Relaxed crystal structures

Co2NiPd (P4/mmm), relaxed in r2SCAN:
{"group": "P4/mmm", "cell": {"a": 3.563, "c": 3.751}, "sites": [["Pd", "1a", 0, 0, 0], ["Ni", "1c", 0.5, 0.5, 0], ["Co", "2e", 0, 0.5, 0.5]]}

Co5NiPt2 (P4/mmm), relaxed in r2SCAN:
{"group": "P4/mmm", "cell": {"a": 3.616, "c": 7.391}, "sites": [["Pt", "1a", 0, 0, 0], ["Pt", "1b", 0, 0, 0.5], ["Ni", "1c", 0.5, 0.5, 0], ["Co", "1d", 0.5, 0.5, 0.5], ["Co", "4i", 0, 0.5, 0.2513]]}

Co4NiPt3 (I4/mmm), relaxed in r2SCAN:
{"group": "I4/mmm", "cell": {"a": 5.246, "c": 7.426}, "sites": [["Ni", "2a", 0, 0, 0], ["Pt", "2b", 0, 0, 0.5], ["Pt", "4c", 0, 0.5, 0], ["Co", "8f", 0.25, 0.25, 0.25]]}

Co4Ni3Pd (P4/mmm), relaxed in r2SCAN:
{"group": "P4/mmm", "cell": {"a": 3.504, "c": 7.345}, "sites": [["Pd", "1a", 0, 0, 0], ["Ni", "1b", 0, 0, 0.5], ["Ni", "1c", 0.5, 0.5, 0], ["Ni", "1d", 0.5, 0.5, 0.5], ["Co", "4i", 0, 0.5, 0.2589]]}

Co4Ni3Pd (Amm2), relaxed in r2SCAN:
{"group": "Amm2", "cell": {"a": 4.07, "b": 4.977, "c": 8.919}, "sites": [["Co", "4d", 0, 0.2507, 0.08], ["Co", "4e", 0.5, 0.242, 0.9251], ["Ni", "2a", 0, 0, 0.8302], ["Pd", "2a", 0, 0, 0.3292], ["Ni", "2b", 0.5, 0, 0.1649], ["Ni", "2b", 0.5, 0, 0.6719]]}

Co2NiPt (Cmcm), relaxed in r2SCAN:
{"group": "Cmcm", "cell": {"a": 5.104, "b": 9.089, "c": 4.137}, "sites": [["Co", "8g", 0.2398, 0.0769, 0.25], ["Ni", "4c", 0, 0.8358, 0.25], ["Pt", "4c", 0, 0.3306, 0.25]]}

Co2NiPt (Ama2), relaxed in r2SCAN:
{"group": "Ama2", "cell": {"a": 4.129, "b": 8.88, "c": 5.228}, "sites": [["Ni", "4b", 0.25, 0.083, 0.243], ["Co", "4b", 0.25, 0.0827, 0.7656], ["Co", "4b", 0.25, 0.8436, 0.0011], ["Pt", "4b", 0.25, 0.3361, 0.0002]]}

Co2NiPt (Cmcm), relaxed in r2SCAN:
{"group": "Cmcm", "cell": {"a": 5.09, "b": 9.065, "c": 8.343}, "sites": [["Pt", "4a", 0, 0, 0], ["Ni", "4b", 0, 0.5, 0], ["Co", "8d", 0.25, 0.25, 0], ["Pt", "4c", 0, 0.3403, 0.25], ["Ni", "4c", 0, 0.8356, 0.25], ["Co", "8g", 0.2596, 0.0934, 0.25]]}
